Relaxed crystal structures

Ti2CuZnGe2 (Pmn21), relaxed in r2SCAN:
{"group": "Pmn2_1", "cell": {"a": 3.712, "b": 6.346, "c": 7.559}, "sites": [["Ti", "2a", 0, 0.7774, 0.685], ["Ti", "2a", 0, 0.2782, 0.8531], ["Cu", "2a", 0, 0.8995, 0.0814], ["Zn", "2a", 0, 0.3952, 0.4548], ["Ge", "2a", 0, 0.5181, 0.1508], ["Ge", "2a", 0, 0.0102, 0.3868]]}

Ti2Cu2GeSi (I4mm), relaxed in r2SCAN:
{"group": "I4mm", "cell": {"a": 3.603, "c": 13.013}, "sites": [["Ti", "2a", 0, 0, 0.171], ["Ti", "2a", 0, 0, 0.8282], ["Cu", "4b", 0, 0.5, -0.0051], ["Si", "2a", 0, 0, 0.3684], ["Ge", "2a", 0, 0, 0.6296]]}

Ti2Cu2GeSi (P4/nmm), relaxed in r2SCAN:
{"group": "P4/nmm", "origin": 1, "cell": {"a": 3.604, "c": 13.011}, "sites": [["Ti", "2c", 0, 0.5, 0.0771], ["Ti", "2c", 0, 0.5, 0.4194], ["Cu", "4f", 0, 0, 0.2453], ["Si", "2c", 0, 0.5, 0.8806], ["Ge", "2c", 0, 0.5, 0.6191]]}
